Relaxed structures from a DFT study of one Kr atom in amorphous SiO2 of ordinary density, built by bond switching

They can include metastable forms, forms that only their symmetry keeps from distorting, and reference structures, such as a clean host or a free molecule. Many lattices were held, and may come from another functional. Learned potentials proposed many of the starting structures, and made any amorphous part.

A cell of the film with one added Kr (1 Kr, 72 O and 36 Si atoms), relaxed in r2SCAN+rVV10:
109
Lattice="11.6134 0.1651 0.2211 0.1657 11.8812 -0.0289 0.2211 -0.0281 11.6669" pbc="T T T"
Si 5.773 10.825 0.45
O 10.549 6.142 0.7
Si 11.586 2.836 1.021
O 11.642 8.604 0.974
Si 1.097 9.64 0.953
Si 9.526 4.993 1.142
O 11.284 1.271 1.242
O 4.395 2.29 1.209
O 7.158 11.104 1.219
O 6.388 4.475 1.517
O 2.435 8.997 1.537
O 4.697 10.307 1.519
O 1.349 3.073 1.552
O 10.395 3.731 1.663
O 9.66 11.376 1.904
O 0.558 10.692 2.049
Si 10.908 0.15 2.333
O 8.597 5.631 2.314
Si 8.144 11.676 2.339
Si 3.732 9.364 2.401
O 7.802 1.402 2.525
O 4.369 7.902 2.693
Si 4.203 2.109 2.791
Si 7.174 5.034 2.822
O 3.358 0.749 3.027
Si 1.733 3.557 3.053
O 1.488 5.143 3.16
O 3.312 3.345 3.324
O 6.24 6.113 3.54
O 6.567 8.715 3.573
O 5.562 2.035 3.656
O 11.534 7.37 3.728
O 10.869 0.809 3.806
Si 7.165 2.212 3.781
O 7.503 3.786 3.793
Si 5.509 7.525 3.769
O 9.139 8.633 3.821
O 3.372 10.168 3.787
O 7.852 10.947 3.767
O 0.875 2.681 4.126
Si 1.061 6.272 4.216
Si 7.803 9.422 4.297
Si 3.19 11.708 4.289
Si 10.191 7.7 4.58
Si 0.315 1.246 4.656
O 2.276 7.203 4.728
O 1.522 0.172 4.83
O 7.838 1.567 5.087
O 9.565 6.262 5.082
O 4.859 7.535 5.243
O 4.043 0.247 5.499
O 0.405 5.496 5.49
Si 3.405 7.291 5.89
O 10.672 8.495 5.916
O 7.558 9.307 5.893
Si 10.48 5.524 6.231
O 11.139 1.616 6.27
O 10.096 4.015 6.522
Si 7.666 1.193 6.642
O 3.395 5.837 6.617
Si 4.835 0.373 6.896
O 6.082 1.434 6.932
O 3.144 8.525 6.928
O 8.143 11.533 7.007
O 5.625 10.781 7.115
Si 10.262 2.579 7.237
Si 7.16 10.247 7.151
Si 10.851 7.982 7.437
O 8.746 2.059 7.467
O 10.352 6.439 7.567
O 0.786 7.883 7.63
O 4.09 3.558 7.863
Si 3.856 5.15 7.995
O 3.846 0.9 8.058
Si 2.078 8.692 8.14
O 9.968 8.942 8.37
O 5.207 5.912 8.488
O 7.289 9.465 8.533
O 1.669 10.206 8.561
O 11.01 2.684 8.66
Si 3.573 2.322 8.789
O 1.987 2.525 8.919
O 2.725 5.407 9.145
Si 0.551 2.098 9.486
O 2.661 8.027 9.489
O 0.584 0.506 9.729
Si 0.9 10.808 9.873
Si 5.663 6.231 10.013
O 6.766 7.386 10.019
Si 7.246 8.914 10.037
Si 10.181 9.023 9.969
O 4.293 2.356 10.239
Si 2.812 6.604 10.244
Kr 8.783 0.652 10.345
O 11.03 10.35 10.274
O 11.043 7.709 10.37
O 6.365 4.926 10.599
O 8.735 9.036 10.676
O 0.287 2.883 10.876
O 4.314 6.576 10.877
O 6.21 9.703 10.966
O 1.673 10.398 11.238
O 1.604 6.438 11.298
O 5.346 0.25 11.382
Si 5.237 1.852 11.45
O 6.71 2.539 11.375
Si 7.138 4.066 11.694
O 8.736 4.39 11.654
Si 11.737 7.229 11.752

A cell of the film with one added Kr (1 Kr, 72 O and 36 Si atoms), relaxed in r2SCAN+rVV10:
109
Lattice="11.6134 0.1651 0.2211 0.1657 11.8812 -0.0289 0.2211 -0.0281 11.6669" pbc="T T T"
Si 5.753 10.786 0.436
O 10.508 6.224 0.652
Si 11.51 2.899 0.936
Si 1.069 9.687 0.934
O 11.594 8.663 1.03
Si 9.495 5.073 1.111
O 7.125 11.094 1.21
O 11.228 1.349 1.253
O 4.654 2.105 1.312
O 1.34 3.191 1.299
O 2.405 9.054 1.536
O 4.658 10.352 1.525
O 10.365 3.812 1.632
O 6.443 4.333 1.558
O 9.583 11.415 1.83
O 0.528 10.772 1.985
Si 10.828 0.176 2.278
O 8.563 5.671 2.303
Si 8.082 11.682 2.343
Si 3.704 9.395 2.409
O 7.686 1.395 2.586
O 4.348 7.932 2.68
Si 1.691 3.54 2.844
Si 7.18 5.001 2.841
Si 4.256 2.098 2.856
O 3.419 0.751 3.141
O 3.268 3.344 3.126
O 1.417 5.1 3.127
O 6.169 6.063 3.49
O 6.595 8.645 3.554
O 0.752 2.558 3.743
O 11.52 7.353 3.749
Si 5.487 7.5 3.741
O 10.726 0.712 3.792
O 3.346 10.169 3.815
O 7.801 10.937 3.763
O 5.529 2.155 3.853
Si 7.152 2.231 3.876
O 7.561 3.795 3.852
O 9.157 8.695 3.873
Si 1.014 6.202 4.219
Si 7.772 9.418 4.31
Si 3.153 11.698 4.356
Si 0.232 1.225 4.52
Si 10.192 7.727 4.608
O 1.45 0.174 4.771
O 2.266 7.059 4.772
O 9.499 6.317 5.106
O 7.85 1.551 5.157
O 4.838 7.521 5.216
O 0.309 5.431 5.471
O 3.933 0.19 5.644
Si 3.408 7.252 5.909
O 10.718 8.492 5.943
O 7.462 9.318 5.896
O 11.083 1.714 6.121
Kr 2.321 3.09 6.098
Si 10.388 5.534 6.243
O 9.936 4.042 6.544
Si 7.663 1.144 6.708
O 3.502 5.847 6.719
O 3.104 8.518 6.896
Si 4.797 0.376 6.999
O 6.073 1.405 6.963
O 8.096 11.478 7.095
Si 10.242 2.591 7.186
Si 7.093 10.2 7.207
O 5.573 10.779 7.244
O 8.783 1.97 7.535
Si 10.855 7.98 7.469
O 10.316 6.449 7.585
O 0.786 7.828 7.686
O 4.289 3.649 8.135
Si 3.964 5.23 8.132
Si 2.068 8.693 8.135
O 3.87 0.987 8.176
O 9.972 8.984 8.359
O 11.14 2.703 8.516
O 7.217 9.319 8.539
O 1.609 10.206 8.513
O 5.275 6.066 8.603
Si 3.65 2.396 8.959
O 2.07 2.656 9.107
O 2.793 5.487 9.239
Si 0.585 2.155 9.447
O 2.714 8.103 9.491
O 0.68 0.564 9.675
Si 0.879 10.862 9.822
Si 10.17 9.154 9.953
Si 7.251 8.872 10.084
Si 5.695 6.267 10.159
O 6.911 7.307 10.227
O 10.952 10.536 10.21
Si 2.847 6.711 10.307
O 4.331 2.365 10.416
O 11.067 7.872 10.383
O 6.237 4.87 10.709
O 8.733 9.162 10.672
O 11.7 3.068 11.009
O 4.338 6.7 10.977
O 6.166 9.613 11
O 1.624 10.384 11.182
O 5.41 0.185 11.278
O 6.845 2.468 11.329
O 1.599 6.56 11.319
Si 5.373 1.777 11.488
O 8.716 4.478 11.609
Si 7.157 4.019 11.703
Si 11.717 7.322 11.759

A cell of the film with one added Kr (1 Kr, 72 O and 36 Si atoms), relaxed in r2SCAN+rVV10:
109
Lattice="11.6134 0.1651 0.2211 0.1657 11.8812 -0.0289 0.2211 -0.0281 11.6669" pbc="T T T"
Si 5.809 10.794 0.416
O 10.452 6.306 0.556
Si 11.61 2.846 0.994
Si 9.526 5.083 1.032
Si 1.114 9.657 0.965
O 11.609 8.652 1.135
O 7.224 11.095 1.128
O 11.127 1.335 1.244
O 4.474 2.277 1.205
O 10.484 3.881 1.522
O 6.452 4.342 1.532
O 2.468 9.033 1.522
O 4.787 10.239 1.522
O 1.363 2.986 1.584
O 9.694 11.298 1.946
O 0.655 10.819 1.979
Si 10.905 0.172 2.326
O 8.605 5.637 2.253
Si 8.164 11.629 2.308
Si 3.774 9.333 2.393
O 7.837 1.356 2.517
O 4.329 7.836 2.693
Si 4.256 2.101 2.785
Si 7.225 4.981 2.806
O 3.405 0.741 3.023
Si 1.759 3.505 3.067
O 1.442 5.073 3.187
O 3.35 3.336 3.303
O 6.249 6.048 3.495
O 6.496 8.661 3.571
O 5.612 2.042 3.661
O 11.511 7.312 3.711
O 9.064 8.547 3.717
O 7.8 10.887 3.712
O 10.887 0.801 3.81
Si 7.221 2.18 3.777
O 7.601 3.752 3.791
Si 5.478 7.436 3.755
O 3.42 10.151 3.773
O 0.933 2.639 4.164
Si 1.009 6.208 4.234
Si 7.76 9.364 4.243
Si 3.22 11.688 4.274
Si 10.133 7.65 4.5
Si 0.342 1.211 4.661
O 2.259 7.09 4.733
O 1.544 0.128 4.817
O 9.517 6.194 4.993
O 7.887 1.515 5.081
O 4.837 7.397 5.234
O 4.061 0.233 5.489
O 0.319 5.491 5.528
O 10.569 8.541 5.798
O 7.55 9.267 5.845
Si 3.377 7.23 5.896
Si 10.377 5.527 6.229
O 11.139 1.613 6.251
Si 7.693 1.135 6.636
O 10.096 4.024 6.682
O 3.354 5.852 6.759
O 3.08 8.533 6.831
Si 4.856 0.352 6.883
O 6.112 1.397 6.906
O 8.148 11.47 7.006
Si 7.154 10.188 7.118
O 5.628 10.751 7.106
Si 10.274 2.52 7.276
Si 10.755 8.066 7.329
O 10.095 6.586 7.435
O 8.757 1.994 7.486
O 0.708 7.824 7.485
O 4.224 3.59 7.911
O 3.882 0.914 8.039
Si 1.994 8.63 8.035
Si 3.938 5.17 8.097
O 10.016 9.095 8.311
O 5.273 5.995 8.539
O 7.265 9.341 8.467
O 1.555 10.122 8.485
O 11.027 2.424 8.698
Si 3.624 2.34 8.769
O 2.032 2.596 8.792
O 2.897 5.339 9.346
O 2.628 7.95 9.345
Kr 11.563 5.245 9.374
Si 0.679 2.039 9.457
O 0.941 0.488 9.755
Si 0.918 10.799 9.824
Si 10.204 9.251 9.91
Si 7.278 8.902 10.01
Si 5.694 6.291 10.084
O 6.9 7.346 10.126
O 10.937 10.66 10.187
O 4.277 2.321 10.252
Si 2.854 6.666 10.291
O 11.181 8.051 10.389
O 8.761 9.161 10.612
O 6.248 4.922 10.692
O 0.442 2.792 10.862
O 4.362 6.782 10.912
O 6.213 9.697 10.901
O 1.634 10.224 11.153
O 6.756 2.495 11.287
O 1.623 6.6 11.342
O 5.345 0.221 11.379
Si 5.269 1.825 11.428
O 8.722 4.435 11.572
Si 7.142 4.028 11.67
Si 11.737 7.387 11.764

A cell of the film with one added Kr (1 Kr, 72 O and 36 Si atoms), relaxed in r2SCAN+rVV10:
109
Lattice="12.2998 -0.1893 0.2126 -0.1886 11.4573 0.0332 0.2144 0.0324 11.7593" pbc="T T T"
Si 1.783 5.142 0.375
O 5.403 11.356 0.37
O 2.465 6.595 0.566
O 6.715 9.042 0.629
O 8.164 -0.065 0.698
Si 9.777 -0.1 0.722
O 10.014 9.828 0.978
O 0.327 5.043 1.119
Si 6.116 7.592 1.072
Si 10.542 8.324 1.147
Si 6.615 10.602 1.1
O 2.791 4.092 1.154
O 4.612 7.792 1.617
Si 1.15 9.274 1.575
O 10.365 0.773 1.912
Si 3.164 7.168 1.92
O 11.991 8.389 1.865
O 9.565 7.515 2.135
O 1.212 10.795 2.151
O 7.012 6.996 2.276
O 2.207 8.374 2.415
O 6.268 10.654 2.675
O 11.309 3.011 2.783
Si 2.88 4.339 2.776
Si 12.258 4.3 2.821
O 3.287 5.914 2.968
Si 8.291 7.514 3.126
Si 10.941 1.499 3.208
O 1.366 4.082 3.309
Si 1.266 0.029 3.587
O 3.787 3.311 3.624
O 11.593 5.449 3.74
O 8.014 9.006 3.717
O 12.216 0.724 3.819
O 2.494 1.015 3.972
Si 6.859 10.089 4.068
O 9.769 1.498 4.293
O 8.549 6.532 4.366
O 1.002 10.242 4.643
Si 3.227 2.248 4.737
O 0.621 7.594 4.67
O 7.519 11.339 4.843
O 5.653 9.361 4.884
O 3.024 8.51 5.134
Si 8.526 1.203 5.244
Si 12.035 6.093 5.165
O 7.597 2.548 5.268
Si 1.426 8.837 5.307
O 4.497 1.691 5.595
O 2.207 3.017 5.738
O 0.599 5.208 5.804
Si 4.324 9.214 5.799
Si 9.093 6.296 5.867
O 10.691 6.529 5.957
O 8.822 4.739 6.222
O 3.777 10.68 6.179
Si 7.604 3.696 6.415
O 6.245 4.544 6.537
Si 1.132 3.893 6.563
Si 4.629 0.551 6.746
O 9.125 1 6.74
O 8.328 7.312 6.878
O 0.975 8.973 6.853
O 6.163 0.208 7.207
O 12.157 2.753 7.164
O 4.699 8.428 7.167
O 4.305 5.858 7.483
O 7.73 2.937 7.847
Si 5.374 4.733 7.888
O 7.669 9.658 7.945
O 3.747 0.965 8.036
O 1.814 4.353 7.968
Si 4.034 7.304 8.134
Si 8.748 1.722 8.15
O 4.667 3.353 8.245
Si 8.281 8.175 8.248
O 2.453 7.401 8.294
Si 1.281 8.488 8.352
Si 6.814 10.939 8.455
Si 11.627 2.234 8.605
O 11.96 0.663 8.802
O 10.043 2.406 8.803
O 9.752 8.121 8.897
O 8.04 0.579 9.047
Si 4.045 2.157 9.095
O 6.174 5.226 9.225
O 12.3 7.579 9.244
O 1.806 9.766 9.184
O 7.353 7.529 9.376
Si 1.605 3.797 9.472
O 4.742 7.391 9.592
O 5.758 10.57 9.628
O 2.661 2.607 9.781
O 12.386 3.055 9.786
Si 10.99 8.264 9.904
Si 6.15 6.67 9.972
O 11.286 9.832 9.969
Si 11.85 -0.105 10.218
O 5.123 1.607 10.171
O 1.849 4.943 10.563
Si 1.957 10.455 10.629
Si 5.134 0.055 10.652
O 0.987 0.129 10.762
O 3.413 11.074 10.784
O 10.655 0.511 11.121
O 10.769 7.694 11.413
O 6.316 6.601 11.574
Kr 9.156 4.176 11.824
O 1.764 9.339 11.774

A cell of the film with one added Kr (1 Kr, 72 O and 36 Si atoms), relaxed in r2SCAN+rVV10:
109
Lattice="12.2998 -0.1893 0.2126 -0.1886 11.4573 0.0332 0.2144 0.0324 11.7593" pbc="T T T"
Si 1.787 5.145 0.365
O 5.402 11.358 0.364
O 2.463 6.6 0.562
O 6.713 9.043 0.624
O 8.165 -0.068 0.685
Si 9.776 -0.099 0.718
O 10.017 9.83 0.97
O 2.796 4.097 1.145
O 0.329 5.039 1.106
Si 6.113 7.594 1.065
Si 10.542 8.326 1.143
Si 6.614 10.605 1.094
O 4.61 7.794 1.612
Si 1.147 9.276 1.571
Kr 7.203 3.302 1.85
O 10.356 0.77 1.916
Si 3.162 7.171 1.916
O 11.989 8.388 1.864
O 9.56 7.519 2.127
O 1.206 10.798 2.142
O 7.009 6.996 2.269
O 2.206 8.378 2.412
O 6.272 10.659 2.669
O 11.304 3.015 2.771
Si 2.881 4.34 2.768
Si 12.259 4.3 2.809
O 3.285 5.916 2.963
Si 8.288 7.514 3.119
Si 10.936 1.504 3.204
O 1.366 4.078 3.297
Si 1.262 0.034 3.578
O 3.788 3.314 3.618
O 11.598 5.452 3.727
O 8.009 9.004 3.714
O 12.214 0.731 3.813
O 2.493 1.018 3.959
Si 6.857 10.091 4.063
O 9.769 1.509 4.293
O 8.548 6.529 4.357
O 1.001 10.248 4.635
Si 3.225 2.249 4.729
O 0.616 7.599 4.664
O 7.522 11.338 4.839
O 5.649 9.366 4.878
O 3.019 8.513 5.129
Si 8.525 1.203 5.243
Si 12.034 6.094 5.155
O 7.59 2.543 5.268
Si 1.421 8.842 5.3
O 4.493 1.691 5.588
O 2.202 3.016 5.73
O 0.601 5.21 5.793
Si 4.32 9.216 5.794
Si 9.091 6.295 5.859
O 10.69 6.526 5.947
O 8.818 4.739 6.214
O 3.773 10.68 6.175
Si 7.6 3.697 6.41
O 6.241 4.544 6.532
Si 1.13 3.895 6.555
Si 4.624 0.552 6.741
O 9.125 1.001 6.739
O 0.968 8.982 6.845
O 8.33 7.315 6.869
O 6.158 0.212 7.203
O 12.152 2.759 7.16
O 4.694 8.426 7.16
O 4.298 5.857 7.474
O 7.728 2.94 7.843
Si 5.368 4.733 7.881
O 7.667 9.663 7.932
O 3.738 0.966 8.028
O 1.814 4.354 7.958
Si 8.746 1.725 8.148
Si 4.024 7.302 8.124
O 4.663 3.352 8.239
Si 8.274 8.179 8.239
O 2.442 7.398 8.276
Si 1.272 8.489 8.342
Si 6.812 10.942 8.449
Si 11.624 2.24 8.603
O 11.963 0.671 8.8
O 10.041 2.408 8.803
O 9.739 8.121 8.9
O 8.036 0.582 9.043
Si 4.039 2.157 9.089
O 6.165 5.228 9.219
O 12.289 7.582 9.232
O 1.804 9.76 9.18
O 7.332 7.538 9.357
Si 1.604 3.802 9.464
O 4.724 7.387 9.587
O 5.758 10.568 9.623
O 2.656 2.608 9.775
O 12.383 3.066 9.781
Si 10.984 8.268 9.898
Si 6.137 6.674 9.963
O 11.28 9.837 9.959
Si 11.85 -0.103 10.213
O 5.116 1.604 10.163
Si 5.133 0.053 10.647
O 1.857 4.949 10.553
Si 1.956 10.451 10.624
O 0.988 0.126 10.756
O 3.413 11.067 10.779
O 10.66 0.516 11.12
O 10.77 7.697 11.408
O 6.314 6.605 11.565
O 1.76 9.336 11.77

A cell of the film with one added Kr (1 Kr, 72 O and 36 Si atoms), relaxed in r2SCAN+rVV10:
109
Lattice="12.2998 -0.1893 0.2126 -0.1886 11.4573 0.0332 0.2144 0.0324 11.7593" pbc="T T T"
O 5.59 -0.085 0.332
Si 1.793 5.134 0.371
O 2.451 6.598 0.564
O 6.703 9.051 0.627
O 8.155 -0.053 0.743
Si 9.767 -0.116 0.749
O 9.973 9.799 0.945
O 0.336 5.016 1.11
Si 6.114 7.598 1.074
Si 10.541 8.314 1.14
Si 6.598 10.609 1.109
O 2.813 4.1 1.155
O 4.605 7.792 1.607
Si 1.143 9.292 1.562
Si 3.154 7.176 1.913
O 11.982 8.413 1.871
O 10.39 0.697 1.966
O 9.568 7.498 2.127
O 1.207 10.817 2.127
O 7.007 7.01 2.286
O 2.203 8.392 2.4
O 6.225 10.647 2.679
O 11.335 2.975 2.77
Si 2.892 4.347 2.777
Si 12.271 4.275 2.814
O 3.273 5.929 2.969
Si 8.296 7.53 3.12
Si 10.96 1.475 3.234
O 1.38 4.065 3.304
Si 1.297 0.031 3.576
O 3.807 3.334 3.635
O 11.606 5.429 3.729
O 8.024 9.036 3.677
O 12.233 0.707 3.866
O 2.518 1.032 3.939
Si 6.861 10.099 4.059
O 9.778 1.527 4.308
O 8.554 6.565 4.374
O 1.102 10.224 4.608
Si 3.242 2.254 4.73
O 0.639 7.58 4.666
O 7.702 -0.091 4.781
O 5.694 9.346 4.906
O 3.076 8.466 5.121
Si 8.514 1.228 5.234
Si 12.048 6.077 5.155
O 7.578 2.567 5.255
Si 1.48 8.811 5.282
O 4.509 1.685 5.585
O 2.212 2.999 5.74
O 0.613 5.192 5.791
Si 4.353 9.199 5.802
Si 9.099 6.298 5.868
Kr 10.42 9.847 5.925
O 10.703 6.5 5.951
O 8.808 4.743 6.21
O 3.791 10.668 6.152
Si 7.584 3.71 6.409
O 6.228 4.562 6.538
Si 1.135 3.879 6.56
Si 4.635 0.539 6.731
O 9.095 1.03 6.737
O 1.043 8.969 6.83
O 8.34 7.304 6.892
O 6.167 0.197 7.199
O 12.156 2.744 7.164
O 4.71 8.44 7.19
O 4.296 5.873 7.504
O 7.703 2.952 7.844
Si 5.361 4.738 7.894
O 3.749 0.955 8.018
O 1.81 4.35 7.963
O 7.662 9.65 7.965
Si 8.726 1.742 8.15
O 4.646 3.357 8.233
Si 4.044 7.319 8.162
O 2.469 7.428 8.35
Si 8.286 8.171 8.26
Si 1.296 8.514 8.347
Si 6.81 10.94 8.459
Si 11.609 2.243 8.607
O 11.924 0.671 8.819
O 10.025 2.429 8.796
O 9.753 8.128 8.912
O 8.03 0.589 9.045
Si 4.034 2.151 9.076
O 6.161 5.216 9.237
O 12.301 7.612 9.216
O 1.784 9.813 9.169
O 7.366 7.507 9.383
Si 1.6 3.79 9.465
O 4.76 7.4 9.615
O 5.748 10.577 9.629
O 2.643 2.584 9.759
O 12.374 3.067 9.784
Si 10.998 8.274 9.907
Si 6.159 6.66 9.985
O 11.272 9.845 9.998
Si 11.831 -0.09 10.241
O 5.113 1.613 10.157
Si 5.126 0.065 10.65
O 1.868 4.928 10.56
Si 1.942 10.479 10.625
O 0.975 0.154 10.771
O 3.404 11.085 10.789
O 10.643 0.525 11.158
O 10.799 7.676 11.41
O 6.333 6.594 11.587
O 1.744 9.348 11.756

A cell of the film with one added Kr (1 Kr, 72 O and 36 Si atoms), relaxed in r2SCAN+rVV10:
109
Lattice="12.2998 -0.1893 0.2126 -0.1886 11.4573 0.0332 0.2144 0.0324 11.7593" pbc="T T T"
O 1.541 9.375 0.118
O 5.48 11.361 0.325
Si 1.782 5.217 0.409
O 2.413 6.691 0.614
O 6.757 9.036 0.615
O 8.254 -0.108 0.701
Si 9.871 -0.072 0.692
Kr 1.224 1.896 0.799
Si 6.109 7.602 1.041
O 0.324 5.069 1.146
O 10.197 9.903 1.057
Si 6.673 10.6 1.081
O 2.869 4.252 1.189
Si 10.568 8.345 1.165
O 4.614 7.846 1.596
Si 1.121 9.265 1.662
O 10.448 0.929 1.789
O 12.014 8.272 1.887
Si 3.172 7.233 1.955
O 9.525 7.577 2.113
O 6.996 6.973 2.239
O 1.079 10.751 2.299
O 2.235 8.431 2.492
O 6.285 10.663 2.648
Si 2.907 4.433 2.816
O 11.271 3.102 2.915
Si 12.258 4.364 2.863
O 3.322 6.003 3.028
Si 8.258 7.512 3.107
Si 10.897 1.556 3.191
O 1.384 4.17 3.328
O 3.782 3.36 3.645
Si 1.178 0.081 3.686
O 7.948 8.979 3.735
O 11.603 5.539 3.754
O 12.122 0.767 3.885
O 2.416 1.088 3.994
Si 6.798 10.073 4.063
O 9.632 1.436 4.154
O 8.548 6.518 4.331
O 0.52 7.721 4.7
Si 3.194 2.301 4.751
O 5.564 9.35 4.845
O 0.947 10.366 4.821
O 7.442 11.303 4.883
Si 8.467 1.18 5.207
O 7.547 2.528 5.234
Si 12.009 6.173 5.189
O 2.925 8.551 5.189
Si 1.343 8.918 5.397
O 4.458 1.708 5.595
O 2.205 3.101 5.759
O 0.616 5.313 5.822
Si 9.061 6.284 5.844
Si 4.263 9.218 5.806
O 10.649 6.548 5.984
O 8.824 4.715 6.164
O 3.763 10.694 6.195
Si 7.599 3.683 6.371
O 6.255 4.547 6.494
Si 1.129 3.984 6.576
Si 4.61 0.571 6.745
O 9.142 1.034 6.68
O 8.258 7.279 6.85
O 0.881 8.996 6.945
O 6.15 0.238 7.197
O 12.142 2.851 7.152
O 4.635 8.402 7.158
O 4.304 5.813 7.405
O 7.732 2.939 7.809
Si 5.387 4.718 7.845
O 7.692 9.676 7.88
O 3.722 0.969 8.039
O 1.801 4.412 7.994
Si 8.764 1.735 8.105
O 2.359 7.23 8.122
Si 3.955 7.233 8.066
O 4.714 3.323 8.213
Si 8.215 8.161 8.211
Si 1.241 8.349 8.369
Si 6.829 10.948 8.413
Si 11.628 2.268 8.574
O 11.933 0.683 8.684
O 10.043 2.433 8.779
O 9.657 7.995 8.916
O 8.066 0.582 8.996
Si 4.055 2.164 9.085
O 6.16 5.241 9.187
O 12.244 7.472 9.266
O 7.185 7.616 9.302
O 1.948 9.477 9.271
Si 1.606 3.835 9.49
O 4.595 7.312 9.56
O 5.787 10.563 9.593
O 11.235 9.789 9.742
O 2.695 2.669 9.773
O 12.404 3.038 9.781
Si 6.054 6.685 9.93
Si 10.932 8.22 9.861
Si 11.66 11.285 10.084
O 5.115 1.59 10.164
O 0.832 11.455 10.534
Si 5.163 0.034 10.627
O 1.836 4.97 10.602
Si 2.01 10.351 10.61
O 3.451 11.013 10.775
O 10.713 0.439 11.034
O 10.735 7.769 11.411
O 6.262 6.631 11.529

A cell of the film with one added Kr (1 Kr, 72 O and 36 Si atoms), relaxed in r2SCAN+rVV10:
109
Lattice="12.2998 -0.1893 0.2126 -0.1886 11.4573 0.0332 0.2144 0.0324 11.7593" pbc="T T T"
Si 1.811 5.129 0.372
O 5.43 11.342 0.371
O 2.49 6.583 0.566
O 6.743 9.029 0.632
O 8.191 -0.077 0.697
Si 9.803 -0.116 0.727
O 10.036 9.811 0.974
O 0.353 5.026 1.113
Si 6.141 7.58 1.072
Si 10.564 8.307 1.146
Si 6.642 10.59 1.102
O 2.819 4.081 1.151
O 4.636 7.782 1.616
Si 1.172 9.259 1.575
O 10.39 0.746 1.927
Si 3.189 7.156 1.92
O 12.014 8.371 1.863
O 9.587 7.499 2.133
O 1.23 10.78 2.151
O 7.035 6.981 2.278
O 2.231 8.361 2.417
Si -0.015 4.475 2.603
O 6.298 10.644 2.677
O 11.337 2.995 2.777
Si 2.907 4.326 2.774
O 3.315 5.902 2.967
Si 8.315 7.499 3.127
Si 10.968 1.486 3.214
O 1.392 4.069 3.305
Si 1.291 0.015 3.588
O 3.813 3.298 3.623
O 11.619 5.435 3.735
O 8.039 8.991 3.72
O 12.244 0.714 3.827
O 2.523 0.999 3.967
Si 6.887 10.077 4.07
O 9.799 1.495 4.301
O 8.573 6.516 4.366
O 1.029 10.229 4.645
Si 3.252 2.233 4.735
O 0.648 7.579 4.669
O 7.553 11.325 4.844
O 5.679 9.353 4.886
O 3.05 8.498 5.135
Si 8.554 1.191 5.248
Si 12.06 6.078 5.161
O 7.622 2.533 5.271
Si 1.452 8.822 5.307
O 4.522 1.678 5.594
O 2.228 2.999 5.735
O 0.623 5.191 5.8
Si 4.35 9.203 5.801
Si 9.118 6.282 5.866
O 10.717 6.516 5.952
O 8.848 4.726 6.223
O 3.802 10.667 6.183
Si 7.63 3.683 6.417
O 6.271 4.53 6.538
Si 1.155 3.877 6.561
Si 4.654 0.54 6.747
O 9.152 0.988 6.745
O 8.355 7.301 6.876
O 1 8.958 6.853
O 6.189 0.198 7.208
O 12.18 2.739 7.167
O 4.725 8.415 7.167
O 4.331 5.846 7.484
O 7.757 2.926 7.85
Si 5.402 4.721 7.889
O 7.696 9.649 7.941
O 3.771 0.955 8.036
O 1.84 4.338 7.964
Si 4.059 7.291 8.134
Si 8.774 1.711 8.155
Si 8.308 8.166 8.246
O 4.696 3.342 8.251
O 2.479 7.387 8.295
Si 1.306 8.474 8.353
Si 6.841 10.929 8.455
Si 11.652 2.222 8.61
O 11.985 0.652 8.808
O 10.069 2.394 8.81
O 9.778 8.112 8.894
O 8.064 0.569 9.051
Si 4.071 2.146 9.097
O 6.205 5.217 9.224
O 12.324 7.567 9.244
O 1.831 9.752 9.185
O 7.378 7.524 9.374
Si 1.632 3.786 9.47
O 4.767 7.378 9.593
O 5.785 10.557 9.628
O 2.687 2.596 9.782
O 12.412 3.047 9.788
Si 11.015 8.253 9.904
Si 6.177 6.661 9.971
O 11.31 9.821 9.975
Si 11.878 -0.117 10.224
O 5.147 1.593 10.173
O 1.88 4.934 10.559
Si 1.984 10.44 10.631
Si 5.161 0.04 10.653
O 1.017 0.116 10.764
O 3.441 11.056 10.785
O 10.687 0.502 11.131
O 10.79 7.677 11.411
O 6.344 6.591 11.574
Kr 9.252 4.248 11.84
O 1.79 9.325 11.775
